Relaxed structures: P-62m Pd2Ge(10-11) on Fm-3m Cu(111)

2 cells of Pd2Ge(10-11) on 17 of Cu(111), with [1-210] along [2-31]; the film is strained by +4.8% and −0.5% in the plane and −1.9% along its normal. The learned potential PET-MAD placed the film on the substrate, for up to three pairs of terminations. DFT then relaxed up to 6 Å on each side of the interface, with the rest of the substrate held and the rest of the film rigid, and the same atoms of each slab alone.

The interface (102 Cu, 24 Ge and 48 Pd atoms), relaxed in r2SCAN+rVV10:
174
Lattice="-1.262 6.5574 0 -13.8817 -2.1858 0 0 0 35.84" pbc="T T F"
Cu -12.619 -1.462 6.664
Cu -10.095 -1.462 6.664
Cu -13.881 0.724 6.664
Cu -11.357 0.724 6.664
Cu -8.833 0.724 6.664
Cu -6.309 0.724 6.664
Cu -3.785 0.724 6.664
Cu -1.261 0.724 6.664
Cu -12.619 2.91 6.664
Cu -10.095 2.91 6.664
Cu -7.571 2.909 6.664
Cu -5.047 2.91 6.664
Cu -2.523 2.909 6.664
Cu -8.833 5.095 6.664
Cu -6.309 5.095 6.664
Cu -3.785 5.095 6.664
Cu -1.261 5.095 6.664
Cu -13.882 -0.734 8.692
Cu -11.358 -0.734 8.692
Cu -8.834 -0.734 8.692
Cu -6.31 -0.734 8.692
Cu -12.62 1.452 8.692
Cu -10.096 1.452 8.692
Cu -7.572 1.452 8.692
Cu -5.048 1.452 8.692
Cu -2.524 1.452 8.692
Cu -13.882 3.638 8.692
Cu -11.358 3.638 8.692
Cu -8.834 3.638 8.692
Cu -6.31 3.638 8.692
Cu -3.786 3.638 8.692
Cu -1.262 3.638 8.692
Cu -5.048 5.824 8.692
Cu -2.524 5.824 8.692
Cu -13.877 -2.184 10.724
Cu -12.615 0.002 10.724
Cu -10.091 0.002 10.724
Cu -7.567 0.002 10.724
Cu -5.043 0.002 10.724
Cu -2.519 0.002 10.724
Cu -13.877 2.188 10.724
Cu -11.353 2.188 10.724
Cu -8.829 2.188 10.724
Cu -6.305 2.188 10.724
Cu -3.781 2.188 10.724
Cu -1.257 2.188 10.724
Cu -12.615 4.374 10.724
Cu -10.091 4.374 10.724
Cu -7.567 4.374 10.724
Cu -5.043 4.374 10.724
Cu -2.519 4.374 10.724
Cu -10.099 -1.453 12.784
Cu -12.622 -1.444 12.811
Cu -13.883 0.717 12.752
Cu -11.337 0.721 12.765
Cu -8.826 0.74 12.772
Cu -6.315 0.736 12.791
Cu -3.792 0.746 12.779
Cu -1.258 0.751 12.777
Cu -12.614 2.92 12.768
Cu -10.084 2.925 12.789
Cu -7.574 2.929 12.787
Cu -5.071 2.929 12.776
Cu -2.543 2.921 12.756
Cu -8.834 5.104 12.797
Cu -6.318 5.115 12.781
Cu -3.793 5.119 12.751
Cu -1.25 5.11 12.759
Cu -12.616 1.398 14.735
Cu -8.842 -0.702 14.813
Cu -10.069 1.451 14.831
Cu -7.575 1.492 14.838
Cu -5.058 1.479 14.833
Cu -2.526 1.472 14.833
Cu -13.862 3.633 14.832
Cu -11.347 3.634 14.825
Cu -1.278 3.604 14.753
Cu -3.803 3.672 14.783
Cu -2.499 5.834 14.761
Cu -5.053 5.852 14.809
Cu -13.899 -0.727 14.912
Cu -11.348 -0.741 14.889
Cu -6.308 -0.715 14.87
Cu -8.802 3.655 14.882
Cu -6.322 3.69 14.853
Cu -13.891 1.996 16.701
Cu -11.457 2.038 16.741
Cu -2.45 -0.055 16.768
Cu -7.614 0.056 16.831
Cu -3.807 2.278 16.821
Cu -2.473 4.375 16.764
Cu -10.05 4.462 16.809
Cu -4.995 0.036 16.905
Cu -6.349 2.293 16.854
Cu -15.117 4.325 16.899
Cu -12.585 4.283 16.945
Cu -5.016 4.397 16.86
Cu -12.649 -0.111 16.975
Cu -10.134 -0.008 16.977
Cu -8.878 2.238 16.983
Cu -1.327 2.137 17.084
Cu -7.555 4.471 17.091
Pd -10.784 3.156 18.777
Pd -6.408 0.833 18.914
Pd -3.323 0.915 18.853
Pd -13.989 3.075 18.876
Pd -8.793 -0.668 19.136
Pd -2.521 3.667 19.152
Pd -5.724 5.105 19.184
Ge -2.511 6.173 19.155
Pd -11.726 0.708 19.256
Ge -4.862 2.806 19.272
Ge -11.084 -1.643 19.442
Ge -8.889 1.772 19.444
Ge -14.069 1.085 20.342
Pd -13.373 -1.248 20.404
Pd -7.046 3.078 20.493
Ge -7.823 5.421 20.456
Pd -2.106 1.701 21.091
Pd -9.715 3.878 21.111
Pd -4.863 0.68 21.204
Pd -12.428 2.88 21.169
Pd -1.641 5.063 21.498
Pd -7.952 0.65 21.563
Pd -4.098 3.582 21.692
Pd -10.423 -0.788 21.783
Ge -4.142 6.01 22.134
Ge -10.496 1.635 22.194
Ge -6.048 2.309 22.629
Ge -13.686 4.497 22.597
Pd -12.878 0.503 22.651
Pd -6.496 4.876 22.677
Ge -1.871 3.013 23.169
Ge -9.45 5.172 23.222
Pd -0.955 0.63 23.309
Pd -8.496 2.814 23.299
Pd -3.845 1.315 23.769
Pd -11.417 3.501 23.769
Pd -6.683 0.397 24.096
Pd -14.255 2.583 24.096
Pd -9.625 0.375 24.386
Pd -3.315 4.746 24.386
Pd -12.042 -1.111 24.892
Pd -5.732 3.26 24.892
Ge -12.219 1.34 25.049
Ge -5.909 5.712 25.049
Ge -7.877 2.063 25.532
Pd -0.735 2.375 25.54
Pd -8.307 4.561 25.54
Ge -1.567 6.434 25.532
Ge -3.461 2.637 25.961
Ge -11.033 4.823 25.961
Pd -2.736 0.235 26.221
Pd -10.308 2.421 26.221
Pd -5.594 1.018 26.592
Pd -13.166 3.204 26.592
Pd -8.357 0.125 26.916
Pd -2.047 4.497 26.916
Pd -11.088 -0.113 27.426
Pd -4.778 4.259 27.426
Pd -13.639 -1.309 27.753
Pd -7.329 3.063 27.753
Ge -13.918 1.071 27.933
Ge -7.608 5.442 27.933
Pd -2.391 2.055 28.283
Pd -9.963 4.241 28.283
Ge -9.396 1.72 28.593
Ge -3.087 6.092 28.593
Pd -4.268 -0.021 28.791
Pd -11.84 2.165 28.791
Ge -5.028 2.283 28.805
Ge -12.6 4.469 28.805
Pd -7.048 0.824 29.234
Pd -14.619 3.01 29.234

The strained slab of P-62m Pd2Ge(10-11) alone (24 Ge and 48 Pd atoms), relaxed in r2SCAN+rVV10:
72
Lattice="-1.262 6.5574 0 -13.8817 -2.1858 0 0 0 24" pbc="T T F"
Pd -3.401 0.923 6.659
Pd -10.973 3.108 6.658
Pd -6.425 0.957 6.939
Pd -13.996 3.141 6.939
Pd -8.808 -0.563 7.417
Ge -8.929 1.883 7.411
Pd -2.5 3.81 7.416
Ge -2.619 6.256 7.411
Ge -11.023 -1.646 7.534
Ge -4.714 2.727 7.533
Pd -11.348 0.763 7.885
Pd -5.04 5.135 7.885
Ge -14.018 1.115 8.329
Ge -7.707 5.487 8.329
Pd -13.32 -1.212 8.472
Pd -7.011 3.159 8.472
Pd -2.139 1.574 9.022
Pd -9.713 3.757 9.022
Pd -4.88 0.762 9.253
Pd -12.454 2.946 9.254
Pd -7.862 0.701 9.635
Pd -1.553 5.072 9.635
Pd -10.319 -0.854 9.961
Pd -4.01 3.519 9.961
Ge -10.488 1.612 10.241
Ge -4.178 5.985 10.239
Pd -12.867 0.522 10.714
Ge -6.107 2.349 10.696
Ge -13.679 4.535 10.696
Pd -6.557 4.894 10.713
Ge -1.823 2.999 11.193
Ge -9.393 5.184 11.192
Pd -0.971 0.657 11.349
Pd -8.542 2.843 11.349
Pd -3.826 1.328 11.842
Pd -11.398 3.514 11.842
Pd -6.664 0.41 12.169
Pd -14.236 2.596 12.169
Pd -9.606 0.388 12.459
Pd -3.297 4.76 12.459
Pd -12.023 -1.098 12.965
Pd -5.713 3.274 12.965
Ge -12.2 1.354 13.122
Ge -5.89 5.725 13.122
Ge -7.858 2.076 13.605
Pd -0.716 2.388 13.614
Pd -8.288 4.574 13.614
Ge -1.548 6.448 13.605
Ge -3.442 2.65 14.035
Ge -11.014 4.836 14.035
Pd -2.718 0.248 14.294
Pd -10.29 2.434 14.294
Pd -5.576 1.032 14.665
Pd -13.147 3.217 14.665
Pd -8.338 0.139 14.99
Pd -2.029 4.51 14.99
Pd -11.069 -0.099 15.499
Pd -4.759 4.272 15.499
Pd -13.62 -1.295 15.827
Pd -7.31 3.076 15.827
Ge -13.9 1.084 16.006
Ge -7.59 5.456 16.006
Pd -2.373 2.069 16.357
Pd -9.945 4.254 16.357
Ge -9.378 1.734 16.666
Ge -3.068 6.105 16.666
Pd -4.25 -0.008 16.864
Pd -11.822 2.178 16.864
Ge -5.01 2.296 16.878
Ge -12.582 4.482 16.878
Pd -7.029 0.838 17.307
Pd -14.601 3.024 17.307

The interface (102 Cu, 24 Ge and 48 Pd atoms), relaxed in r2SCAN+rVV10:
174
Lattice="-1.262 6.5574 0 -13.8817 -2.1858 0 0 0 35.84" pbc="T T F"
Cu -12.619 -1.462 6.661
Cu -10.095 -1.462 6.661
Cu -13.881 0.724 6.661
Cu -11.357 0.724 6.661
Cu -8.833 0.724 6.661
Cu -6.309 0.724 6.661
Cu -3.785 0.724 6.661
Cu -1.261 0.724 6.661
Cu -12.619 2.91 6.661
Cu -10.095 2.91 6.661
Cu -7.571 2.909 6.661
Cu -5.047 2.91 6.661
Cu -2.523 2.909 6.661
Cu -8.833 5.095 6.661
Cu -6.309 5.095 6.661
Cu -3.785 5.095 6.661
Cu -1.261 5.095 6.661
Cu -13.882 -0.734 8.689
Cu -11.358 -0.734 8.689
Cu -8.834 -0.734 8.689
Cu -6.31 -0.734 8.689
Cu -12.62 1.452 8.689
Cu -10.096 1.452 8.689
Cu -7.572 1.452 8.689
Cu -5.048 1.452 8.689
Cu -2.524 1.452 8.689
Cu -13.882 3.638 8.689
Cu -11.358 3.638 8.689
Cu -8.834 3.638 8.689
Cu -6.31 3.638 8.689
Cu -3.786 3.638 8.689
Cu -1.262 3.638 8.689
Cu -5.048 5.824 8.689
Cu -2.524 5.824 8.689
Cu -13.877 -2.184 10.721
Cu -12.615 0.002 10.721
Cu -10.091 0.002 10.721
Cu -7.567 0.002 10.721
Cu -5.043 0.002 10.721
Cu -2.519 0.002 10.721
Cu -13.877 2.188 10.721
Cu -11.353 2.188 10.721
Cu -8.829 2.188 10.721
Cu -6.305 2.188 10.721
Cu -3.781 2.188 10.721
Cu -1.257 2.188 10.721
Cu -12.615 4.374 10.721
Cu -10.091 4.374 10.721
Cu -7.567 4.374 10.721
Cu -5.043 4.374 10.721
Cu -2.519 4.374 10.721
Cu -2.53 2.919 12.75
Cu -12.609 -1.457 12.774
Cu -10.097 -1.456 12.758
Cu -13.869 0.726 12.795
Cu -11.358 0.745 12.8
Cu -6.328 0.736 12.762
Cu -3.796 0.738 12.779
Cu -1.234 0.726 12.755
Cu -8.849 0.752 12.777
Cu -12.623 2.9 12.773
Cu -10.092 2.92 12.777
Cu -7.578 2.938 12.771
Cu -5.068 2.919 12.756
Cu -8.831 5.11 12.773
Cu -6.295 5.117 12.783
Cu -3.796 5.132 12.79
Cu -1.288 5.094 12.757
Cu -2.449 1.436 14.736
Cu -3.839 3.649 14.748
Cu -11.331 -0.709 14.807
Cu -8.837 -0.704 14.777
Cu -6.273 -0.719 14.809
Cu -7.593 1.526 14.806
Cu -5.102 1.451 14.806
Cu -13.95 3.583 14.76
Cu -11.362 3.628 14.791
Cu -1.269 3.621 14.801
Cu -8.837 3.665 14.845
Cu -6.322 3.673 14.834
Cu -13.822 -0.765 14.867
Cu -12.613 1.458 14.918
Cu -10.104 1.506 14.893
Cu -5.039 5.898 14.923
Cu -2.533 5.861 14.872
Cu -3.668 2.059 16.609
Cu -12.78 4.266 16.638
Cu -7.517 0.077 16.689
Cu -2.681 4.33 16.716
Cu -1.186 2.158 16.83
Cu -10.158 4.408 16.805
Cu -12.536 -0.063 16.936
Cu -10.063 0.067 16.867
Cu -13.937 2.108 16.946
Cu -6.311 2.251 16.906
Cu -7.635 4.408 16.894
Cu -5.155 4.47 16.888
Cu -8.843 2.211 17.044
Cu -5.056 0.061 17.119
Cu -11.394 2.207 17.096
Cu -1.313 6.478 17.123
Cu -2.518 -0.024 17.162
Pd -10.585 -1.604 18.719
Pd -4.471 2.899 18.696
Pd -8.257 -0.184 18.98
Ge -1.858 1.752 19.03
Ge -9.241 3.888 18.977
Pd -1.888 4.23 18.999
Ge -13.675 3.3 19.139
Ge -6.214 1.137 19.18
Pd -13.3 0.632 19.263
Pd -6.895 4.965 19.288
Pd -3.805 0.45 19.848
Pd -11.287 2.585 19.901
Ge -10.476 0.356 20.132
Ge -4.133 4.798 20.134
Pd -0.942 -0.025 20.457
Pd -8.492 2.103 20.499
Pd -12.148 -1.435 20.925
Pd -5.827 2.937 21.004
Pd -2.822 2.849 21.213
Pd -10.357 5.006 21.229
Pd -6.691 0.072 21.498
Pd -14.293 2.288 21.5
Ge -14.096 -0.151 21.832
Ge -7.789 4.196 21.873
Ge -4.554 1.246 22.222
Ge -12.145 3.441 22.214
Pd -11.744 0.963 22.299
Pd -5.397 5.351 22.289
Ge -8.867 0.585 22.783
Ge -2.555 4.974 22.804
Pd -2.101 0.753 22.939
Pd -9.694 2.916 22.945
Pd -14.47 4.449 23.441
Pd -6.916 2.233 23.46
Pd -10.398 -1.168 23.724
Pd -4.088 3.204 23.724
Pd -7.42 -1.142 24.046
Pd -1.11 3.229 24.046
Pd -4.991 0.367 24.491
Pd -12.563 2.552 24.491
Ge -12.432 0.079 24.698
Ge -6.122 4.45 24.698
Pd -10.006 1.202 25.189
Ge -2.867 1.555 25.163
Ge -10.439 3.741 25.163
Pd -3.696 5.574 25.189
Ge -7.25 0.944 25.641
Ge -14.821 3.13 25.641
Pd -0.471 1.124 25.864
Pd -8.043 3.31 25.864
Pd -11.473 -1.798 26.231
Pd -5.164 2.573 26.231
Pd -8.638 -0.928 26.602
Pd -2.329 3.443 26.602
Pd -5.798 -0.785 26.875
Pd -13.37 1.401 26.875
Pd -3.423 0.556 27.378
Pd -10.995 2.742 27.378
Ge -10.729 0.328 27.577
Ge -4.419 4.7 27.577
Pd -8.468 1.521 27.957
Pd -2.159 5.892 27.957
Ge -1.371 1.742 28.285
Ge -8.943 3.927 28.285
Ge -5.671 1.245 28.446
Ge -13.243 3.431 28.446
Pd -12.797 -0.813 28.451
Pd -6.488 3.559 28.451
Pd -3.676 2.796 28.914
Pd -11.248 4.982 28.914
Pd -7.206 -0.497 29.238
Pd -0.896 3.875 29.238

The strained slab of P-62m Pd2Ge(10-11) alone (24 Ge and 48 Pd atoms), relaxed in r2SCAN+rVV10:
72
Lattice="-1.262 6.5574 0 -13.8817 -2.1858 0 0 0 24" pbc="T T F"
Pd -4.304 2.615 6.631
Pd -11.877 4.804 6.632
Pd -8.286 -0.145 7.07
Ge -1.874 1.807 7.107
Ge -9.445 3.991 7.107
Pd -1.979 4.229 7.07
Ge -6.125 0.984 7.28
Ge -13.7 3.173 7.281
Pd -13.416 0.617 7.573
Pd -7.103 4.989 7.571
Ge -10.625 0.313 7.984
Ge -4.32 4.683 7.982
Pd -3.759 0.413 8.111
Pd -11.335 2.599 8.109
Pd -0.95 0.003 8.498
Pd -8.527 2.184 8.5
Pd -12.149 -1.487 8.934
Pd -5.843 2.882 8.931
Pd -9.235 -1.431 9.299
Pd -2.929 2.943 9.299
Pd -6.801 0.112 9.632
Pd -14.374 2.298 9.633
Ge -14.124 -0.168 9.932
Ge -7.816 4.203 9.929
Ge -4.641 1.251 10.321
Ge -12.212 3.437 10.321
Pd -11.765 0.919 10.362
Pd -5.456 5.289 10.362
Ge -8.949 0.625 10.863
Ge -2.64 4.997 10.862
Pd -2.194 0.768 10.96
Pd -9.765 2.954 10.962
Pd -6.949 2.283 11.496
Pd -14.521 4.468 11.496
Pd -10.441 -1.17 11.804
Pd -4.131 3.202 11.804
Pd -7.463 -1.144 12.127
Pd -1.153 3.227 12.127
Pd -5.034 0.365 12.572
Pd -12.606 2.55 12.572
Ge -12.476 0.077 12.778
Ge -6.166 4.448 12.778
Ge -2.911 1.553 13.243
Ge -10.482 3.739 13.243
Pd -10.05 1.2 13.27
Pd -3.74 5.572 13.27
Ge -7.293 0.942 13.721
Ge -14.865 3.128 13.721
Pd -0.515 1.122 13.944
Pd -8.087 3.308 13.944
Pd -11.517 -1.8 14.312
Pd -5.207 2.571 14.312
Pd -8.682 -0.93 14.682
Pd -2.372 3.441 14.682
Pd -5.842 -0.787 14.955
Pd -13.414 1.399 14.955
Pd -3.466 0.554 15.458
Pd -11.038 2.74 15.458
Ge -10.772 0.326 15.657
Ge -4.463 4.697 15.657
Pd -8.512 1.519 16.037
Pd -2.202 5.89 16.037
Ge -1.414 1.74 16.364
Ge -8.986 3.925 16.364
Pd -12.841 -0.815 16.531
Ge -5.714 1.243 16.526
Ge -13.286 3.429 16.526
Pd -6.531 3.557 16.531
Pd -10.029 -1.578 16.994
Pd -3.72 2.794 16.994
Pd -7.249 -0.499 17.319
Pd -0.939 3.873 17.319

The interface (102 Cu, 24 Ge and 48 Pd atoms), relaxed in r2SCAN+rVV10:
174
Lattice="-1.262 6.5574 0 -13.8817 -2.1858 0 0 0 35.84" pbc="T T F"
Cu -12.619 -1.462 6.715
Cu -10.095 -1.462 6.715
Cu -13.881 0.724 6.715
Cu -11.357 0.724 6.715
Cu -8.833 0.724 6.715
Cu -6.309 0.724 6.715
Cu -3.785 0.724 6.715
Cu -1.261 0.724 6.715
Cu -12.619 2.91 6.715
Cu -10.095 2.91 6.715
Cu -7.571 2.909 6.715
Cu -5.047 2.91 6.715
Cu -2.523 2.909 6.715
Cu -8.833 5.095 6.715
Cu -6.309 5.095 6.715
Cu -3.785 5.095 6.715
Cu -1.261 5.095 6.715
Cu -13.882 -0.734 8.743
Cu -11.358 -0.734 8.743
Cu -8.834 -0.734 8.743
Cu -6.31 -0.734 8.743
Cu -12.62 1.452 8.743
Cu -10.096 1.452 8.743
Cu -7.572 1.452 8.743
Cu -5.048 1.452 8.743
Cu -2.524 1.452 8.743
Cu -13.882 3.638 8.743
Cu -11.358 3.638 8.743
Cu -8.834 3.638 8.743
Cu -6.31 3.638 8.743
Cu -3.786 3.638 8.743
Cu -1.262 3.638 8.743
Cu -5.048 5.824 8.743
Cu -2.524 5.824 8.743
Cu -13.877 -2.184 10.775
Cu -12.615 0.002 10.775
Cu -10.091 0.002 10.775
Cu -7.567 0.002 10.775
Cu -5.043 0.002 10.775
Cu -2.519 0.002 10.775
Cu -13.877 2.188 10.775
Cu -11.353 2.188 10.775
Cu -8.829 2.188 10.775
Cu -6.305 2.188 10.775
Cu -3.781 2.188 10.775
Cu -1.257 2.188 10.775
Cu -12.615 4.374 10.775
Cu -10.091 4.374 10.775
Cu -7.567 4.374 10.775
Cu -5.043 4.374 10.775
Cu -2.519 4.374 10.775
Cu -10.098 -1.46 12.84
Cu -12.632 -1.438 12.82
Cu -13.884 0.737 12.825
Cu -11.357 0.734 12.808
Cu -8.85 0.722 12.815
Cu -6.3 0.736 12.807
Cu -3.768 0.734 12.847
Cu -12.607 2.929 12.82
Cu -10.09 2.926 12.847
Cu -7.579 2.939 12.809
Cu -5.052 2.922 12.826
Cu -2.537 2.897 12.835
Cu -8.838 5.112 12.837
Cu -6.294 5.118 12.806
Cu -3.77 5.091 12.829
Cu -1.264 5.104 12.82
Cu -1.271 0.742 12.867
Cu -6.278 -0.729 14.846
Cu -12.593 1.479 14.841
Cu -7.587 1.464 14.778
Cu -1.31 3.614 14.835
Cu -13.871 3.664 14.823
Cu -6.319 3.696 14.841
Cu -13.894 -0.69 14.911
Cu -11.351 -0.709 14.857
Cu -8.855 -0.745 14.907
Cu -10.116 1.451 14.875
Cu -5.028 1.464 14.864
Cu -11.32 3.639 14.938
Cu -3.8 3.612 14.896
Cu -8.819 3.69 14.914
Cu -4.991 5.825 14.868
Cu -2.514 5.838 14.899
Cu -2.53 1.459 15.03
Cu -13.968 2.103 16.728
Cu -6.366 2.246 16.743
Cu -7.521 0.021 16.783
Cu -4.973 -0.029 16.827
Cu -8.868 2.197 16.797
Cu -12.575 0.084 16.89
Cu -15.075 4.374 16.88
Cu -12.576 4.444 16.861
Cu -5.048 4.361 16.917
Cu -2.59 4.366 16.905
Cu -10.063 0.025 16.995
Cu -2.512 -0.027 17.084
Cu -11.378 2.225 17.076
Cu -7.582 4.419 17.104
Cu -1.264 2.146 17.17
Cu -3.827 2.16 17.177
Cu -10.058 4.375 17.165
Pd -6.084 0.893 18.843
Ge -12.517 -1.079 18.947
Pd -13.352 3.083 18.866
Ge -6.136 3.373 18.902
Ge -8.336 -0.169 18.972
Ge -1.561 3.987 18.979
Pd -0.933 0.131 19.215
Pd -8.496 2.411 19.237
Ge -3.658 0.416 19.369
Pd -4.024 4.594 19.423
Ge -10.992 2.949 19.462
Pd -10.688 0.502 19.558
Pd -13.427 0.757 20.309
Pd -6.857 5.249 20.287
Pd -2.268 2.211 20.498
Pd -9.594 4.592 20.617
Pd -5.045 2.304 20.945
Pd -12.498 4.534 20.954
Pd -7.446 0.74 21.329
Pd -1.113 5.126 21.296
Ge -0.238 0.975 21.691
Ge -7.665 3.188 21.658
Ge -9.642 -0.342 21.923
Pd -2.538 -0.194 21.86
Pd -10.054 2.104 21.931
Ge -3.293 3.944 21.9
Ge -12.779 2.431 22.443
Ge -5.217 0.224 22.479
Pd -12.06 0.078 22.634
Pd -5.716 4.432 22.671
Pd -0.948 2.967 23.135
Pd -8.491 5.14 23.191
Pd -3.679 1.982 23.392
Pd -11.263 4.203 23.421
Pd -6.706 1.972 23.754
Pd -14.278 4.158 23.754
Pd -9.169 0.468 24.224
Pd -2.859 4.839 24.224
Ge -1.703 0.752 24.422
Ge -9.275 2.938 24.422
Ge -11.305 -0.766 24.834
Ge -4.995 3.606 24.834
Pd -4.175 -0.354 24.883
Pd -11.747 1.832 24.883
Ge -6.905 -0.111 25.379
Ge -14.477 2.074 25.379
Pd -13.677 -0.287 25.61
Pd -7.367 4.085 25.61
Pd -2.657 2.598 25.962
Pd -10.229 4.784 25.962
Pd -5.524 1.758 26.349
Pd -13.095 3.944 26.349
Pd -8.359 1.602 26.617
Pd -2.049 5.974 26.617
Pd -10.795 0.21 26.977
Pd -4.485 4.582 26.977
Ge -3.446 0.499 27.333
Ge -11.017 2.685 27.333
Pd -5.695 -0.66 27.738
Pd -13.266 1.526 27.738
Ge -12.784 -0.888 28.031
Ge -6.474 3.484 28.031
Ge -8.526 -0.391 28.24
Pd -1.34 1.696 28.246
Pd -8.912 3.881 28.246
Ge -2.216 3.981 28.24
Pd -4.173 2.416 28.686
Pd -11.745 4.602 28.686
Pd -6.986 1.391 29.025
Pd -14.558 3.577 29.025
Pd -9.869 1.475 29.192
Pd -3.559 5.846 29.192

The strained slab of P-62m Pd2Ge(10-11) alone (24 Ge and 48 Pd atoms), relaxed in r2SCAN+rVV10:
72
Lattice="-1.262 6.5574 0 -13.8817 -2.1858 0 0 0 24" pbc="T T F"
Pd -5.778 1.065 6.703
Pd -13.35 3.251 6.703
Ge -12.422 -0.952 7.007
Ge -7.888 -0.114 7.032
Ge -6.112 3.42 7.005
Ge -1.578 4.257 7.032
Pd -0.794 0.145 7.288
Pd -8.366 2.33 7.288
Ge -3.496 0.445 7.695
Ge -11.068 2.631 7.694
Pd -4.045 4.655 7.749
Pd -10.355 0.284 7.75
Pd -13.184 1 8.228
Pd -6.874 5.371 8.227
Pd -2.023 2.345 8.53
Pd -9.595 4.531 8.529
Pd -4.849 2.211 8.952
Pd -12.421 4.396 8.952
Pd -7.337 0.756 9.393
Pd -1.028 5.128 9.393
Ge -13.914 -1.133 9.599
Ge -7.604 3.238 9.599
Ge -9.481 -0.418 10.004
Pd -2.337 -0.083 10.031
Pd -9.908 2.103 10.032
Ge -3.172 3.954 10.004
Pd -11.93 0.055 10.61
Ge -5.172 0.209 10.581
Ge -12.744 2.395 10.581
Pd -5.62 4.427 10.61
Pd -0.881 2.928 11.196
Pd -8.453 5.114 11.196
Pd -3.658 2.011 11.467
Pd -11.23 4.197 11.467
Pd -6.666 1.989 11.813
Pd -14.238 4.175 11.813
Pd -9.129 0.484 12.283
Pd -2.819 4.856 12.283
Ge -1.663 0.768 12.481
Ge -9.235 2.954 12.481
Ge -11.265 -0.75 12.892
Pd -4.136 -0.338 12.941
Pd -11.707 1.848 12.941
Ge -4.955 3.622 12.892
Ge -6.866 -0.095 13.437
Ge -14.438 2.091 13.437
Pd -13.638 -0.271 13.669
Pd -7.328 4.101 13.669
Pd -2.617 2.615 14.021
Pd -10.189 4.8 14.021
Pd -5.484 1.774 14.408
Pd -13.056 3.96 14.408
Pd -8.319 1.619 14.676
Pd -2.009 5.99 14.676
Pd -10.755 0.227 15.035
Pd -4.445 4.598 15.035
Ge -3.406 0.515 15.391
Ge -10.978 2.701 15.391
Pd -5.655 -0.644 15.797
Pd -13.227 1.542 15.797
Ge -12.744 -0.871 16.089
Ge -6.434 3.5 16.089
Ge -8.486 -0.375 16.299
Pd -1.3 1.712 16.305
Pd -8.872 3.898 16.305
Ge -2.176 3.997 16.299
Pd -4.134 2.433 16.745
Pd -11.705 4.619 16.745
Pd -6.947 1.407 17.084
Pd -14.518 3.593 17.084
Pd -9.829 1.491 17.251
Pd -3.52 5.862 17.251
